Relaxed surfaces of PtIn (P6/mmm)

Miller indices refer to the conventional cell with roughly a = 5.5 Å, c = 4.5 Å. A slab's termination, or an adsorbate's site, needn't be the most stable one. Unless it was free, the lattice is the bulk crystal's, which may come from another functional.

A (0001) slab (9 In and 9 Pt atoms), relaxed in r2SCAN with the first 6 atoms held:
18
Lattice="5.5881 0 0 -2.794 4.8394 0 0 0 25.7197" pbc="T T F"
In 2.794 1.613 11.722
In 0 3.226 11.722
In 0 0 13.998
Pt 2.794 0 13.998
Pt -1.397 2.42 13.998
Pt 1.397 2.42 13.998
In 2.794 1.613 7.122
In 0 3.226 7.122
In 0 0 9.382
Pt 2.794 0 9.477
Pt -1.397 2.42 9.477
Pt 1.397 2.42 9.477
In 2.794 1.613 16.259
In 0 3.226 16.259
Pt 2.794 0 18.406
Pt -1.397 2.42 18.406
Pt 1.397 2.42 18.406
In 0 0 18.726

A (0001) slab (18 In and 18 Pt atoms), relaxed in r2SCAN:
36
Lattice="5.5881 0 0 0 9.6788 0 0 0 27.9956" pbc="T T F"
In 0 6.562 7.21
In 2.794 7.956 7.21
In 0 0.054 9.324
In 2.794 4.785 9.324
Pt 2.794 0.03 9.475
Pt 0 4.809 9.475
Pt 1.397 7.259 9.514
Pt 4.191 7.259 9.514
Pt 1.397 2.42 9.573
Pt 4.191 2.42 9.573
In 2.794 1.589 11.723
In 0 3.25 11.723
In 0 6.47 11.724
In 2.794 8.049 11.724
In 0 0 13.998
Pt 2.794 0 13.998
Pt 1.397 2.42 13.97
Pt 4.191 2.42 13.97
Pt 0 4.839 13.998
In 2.794 4.839 13.998
Pt 1.397 7.259 14.025
Pt 4.191 7.259 14.025
In 2.794 1.63 16.271
In 0 3.209 16.271
In 0 6.429 16.272
In 2.794 8.09 16.272
Pt 1.397 7.259 18.422
Pt 4.191 7.259 18.422
Pt 1.397 2.42 18.482
Pt 4.191 2.42 18.482
Pt 0 4.869 18.521
Pt 2.794 9.649 18.521
In 2.794 4.894 18.672
In 0 9.625 18.672
In 2.794 1.722 20.785
In 0 3.117 20.785

A (10-13) slab (48 In and 48 Pt atoms), relaxed in r2SCAN:
96
Lattice="5.5881 0 0 0 30.4301 0 0 0 25.9224" pbc="T T F"
Pt 1.44 27.923 7.413
Pt 4.148 27.923 7.413
In 0 3.63 7.732
In 2.794 18.848 7.741
In 2.794 25.569 7.68
In 0 10.494 7.918
In 2.794 2.385 8.039
Pt 0 25.753 8.037
Pt 2.794 10.601 8.137
In 0 17.489 8.089
Pt 1.391 8.286 8.813
Pt 4.197 8.286 8.813
Pt 1.391 23.483 8.767
Pt 4.198 23.483 8.767
In 2.794 29.751 8.86
In 0 14.504 8.986
In 2.794 5.97 9.196
In 0 21.157 9.167
In 2.794 12.916 9.344
Pt 0 5.995 9.381
Pt 2.794 21.19 9.372
In 0 28.082 9.587
Pt 1.412 3.719 10.148
Pt 4.176 3.719 10.148
Pt 1.379 18.908 10.146
Pt 4.209 18.908 10.146
In 2.794 9.747 10.607
In 0 24.945 10.555
In 0 1.381 10.726
Pt 2.794 1.361 10.747
Pt 0 16.603 10.849
In 2.794 16.582 10.76
In 0 8.13 11.103
In 2.794 23.332 11.063
Pt 1.41 14.24 11.421
Pt 4.179 14.24 11.421
Pt 1.402 29.501 11.451
Pt 4.186 29.501 11.451
In 0 5.073 12.054
In 0 11.952 12.133
In 2.794 20.284 12.055
In 2.794 27.188 12.141
Pt 2.794 11.967 12.214
Pt 0 27.177 12.198
In 2.794 3.563 12.524
In 0 18.85 12.536
Pt 1.398 24.859 12.934
Pt 4.19 24.859 12.934
Pt 1.398 9.656 12.988
Pt 4.19 9.656 12.988
In 2.794 0.522 13.399
In 0 15.665 13.386
Pt 0 7.339 13.724
Pt 2.794 22.549 13.708
In 2.794 7.327 13.781
In 0 22.564 13.789
In 2.794 14.231 13.867
In 0 29.442 13.868
Pt 1.402 5.014 14.471
Pt 4.186 5.014 14.471
Pt 1.41 20.276 14.501
Pt 4.179 20.276 14.501
In 0 26.386 14.82
In 2.794 11.184 14.859
Pt 0 17.912 15.073
In 0 2.704 15.197
Pt 2.794 2.725 15.175
In 2.794 17.933 15.162
In 2.794 24.768 15.315
In 0 9.57 15.367
Pt 1.412 0.366 15.774
Pt 4.176 0.366 15.774
Pt 1.379 15.608 15.776
Pt 4.209 15.608 15.776
In 0 6.433 16.335
Pt 0 28.52 16.541
Pt 2.794 13.325 16.551
In 2.794 21.599 16.579
In 2.794 28.545 16.726
In 0 13.359 16.756
In 0 20.011 16.936
In 2.794 4.764 17.063
Pt 1.391 26.23 17.109
Pt 4.197 26.23 17.109
Pt 1.391 11.032 17.156
Pt 4.198 11.032 17.156
In 0 17.026 17.833
Pt 2.794 23.914 17.785
In 2.794 1.7 17.884
Pt 0 8.762 17.886
In 0 24.021 18.005
In 0 0.455 18.191
In 2.794 8.947 18.243
In 2.794 15.668 18.181
Pt 1.44 6.593 18.509
Pt 4.148 6.593 18.509

A (20-21) slab (15 In and 15 Pt atoms), relaxed in r2SCAN:
30
Lattice="5.5881 0 0 2.794 10.3101 0 0 0 23.5985" pbc="T T F"
In 5.586 0.594 7.115
In 5.59 8.186 7.562
Pt 2.794 8.295 7.635
Pt 1.454 2.944 7.687
Pt 4.135 2.944 7.688
In 2.796 5.327 7.714
In 5.59 4.539 9.308
Pt 4.186 6.88 9.613
Pt 6.993 6.879 9.614
In 2.794 1.683 9.669
Pt 5.588 1.74 9.658
In 2.794 9.268 10.133
In 5.589 8.529 11.415
Pt 1.397 0.612 11.799
Pt 4.191 0.612 11.799
In 2.794 5.767 11.799
Pt 5.588 5.767 11.799
In 5.587 3.005 12.183
In 2.794 2.266 13.466
Pt 5.588 9.794 13.941
In 2.794 9.851 13.93
Pt 1.402 4.654 13.986
Pt 4.183 4.655 13.984
In 5.586 6.995 14.29
In 2.792 6.207 15.884
Pt 4.134 8.59 15.912
Pt 7.041 8.59 15.91
Pt 2.794 3.239 15.964
In 5.586 3.348 16.037
In 2.796 0.63 16.484

A (10-11) slab (30 In and 30 Pt atoms), relaxed in r2SCAN:
60
Lattice="5.5881 0 0 0 13.2875 0 0 0 30.9183" pbc="T T F"
Pt 1.439 11.68 7.482
Pt 4.149 11.68 7.482
In 2.794 0.62 8.091
In 0 7.149 8.171
In 2.794 9.703 8.732
Pt 0 9.841 8.823
In 0 3.199 8.874
Pt 2.794 3.252 8.982
In 2.794 5.865 9.229
In 0 12.573 9.469
Pt 1.412 8.004 10.436
Pt 4.176 8.004 10.436
Pt 1.407 1.389 10.518
Pt 4.181 1.389 10.518
In 2.794 3.547 11.647
In 0 10.1 11.594
In 0 6.229 12.082
Pt 2.794 6.263 12.125
Pt 0 12.879 12.145
In 2.794 12.86 12.127
In 0 2.318 12.743
In 2.794 8.98 12.687
Pt 1.392 4.498 13.804
Pt 4.196 4.498 13.804
Pt 1.393 11.111 13.79
Pt 4.195 11.111 13.79
In 2.794 6.637 14.911
In 0 13.247 14.914
Pt 0 2.712 15.459
In 2.794 2.712 15.459
In 0 9.356 15.459
Pt 2.794 9.356 15.459
In 0 5.465 16.004
In 2.794 12.075 16.007
Pt 1.392 0.926 17.115
Pt 4.196 0.926 17.115
Pt 1.393 7.601 17.128
Pt 4.195 7.601 17.128
In 0 3.106 18.175
In 2.794 9.732 18.231
Pt 0 5.833 18.773
In 2.794 5.852 18.791
Pt 2.794 12.449 18.793
In 0 12.483 18.836
In 2.794 1.877 19.271
In 0 8.612 19.325
Pt 1.407 4.035 20.401
Pt 4.181 4.035 20.401
Pt 1.412 10.708 20.482
Pt 4.176 10.708 20.482
In 0 6.139 21.449
In 2.794 12.847 21.69
Pt 2.794 2.172 21.936
In 0 2.225 22.045
Pt 0 8.871 22.096
In 2.794 9.009 22.186
In 0 11.563 22.748
In 2.794 4.804 22.828
Pt 1.439 7.032 23.436
Pt 4.149 7.032 23.436

A (10-10) slab (18 In and 18 Pt atoms), relaxed in r2SCAN:
36
Lattice="5.5881 0 0 0 9.1037 0 0 0 28.8582" pbc="T T F"
In 0 0 7.147
Pt 2.794 0 7.3
In 2.794 2.348 8.782
In 2.794 6.755 8.782
Pt 1.393 0 9.591
Pt 4.195 0 9.591
Pt 1.444 4.552 9.665
Pt 4.144 4.552 9.665
In 0 2.296 10.321
In 0 6.808 10.321
Pt 0 0 11.983
In 2.794 0 12.002
Pt 0 4.552 12.014
In 2.794 4.552 12.06
In 0 2.272 13.607
In 0 6.832 13.607
Pt 1.402 0 14.412
Pt 4.186 0 14.412
Pt 1.392 4.552 14.446
Pt 4.196 4.552 14.446
In 2.794 2.28 15.251
In 2.794 6.824 15.251
In 0 0 16.799
Pt 2.794 0 16.844
In 0 4.552 16.856
Pt 2.794 4.552 16.875
In 2.794 2.256 18.538
In 2.794 6.848 18.538
Pt 1.35 0 19.193
Pt 4.238 0 19.193
Pt 1.401 4.552 19.267
Pt 4.187 4.552 19.267
In 0 2.203 20.076
In 0 6.9 20.076
Pt 0 4.552 21.558
In 2.794 4.552 21.712
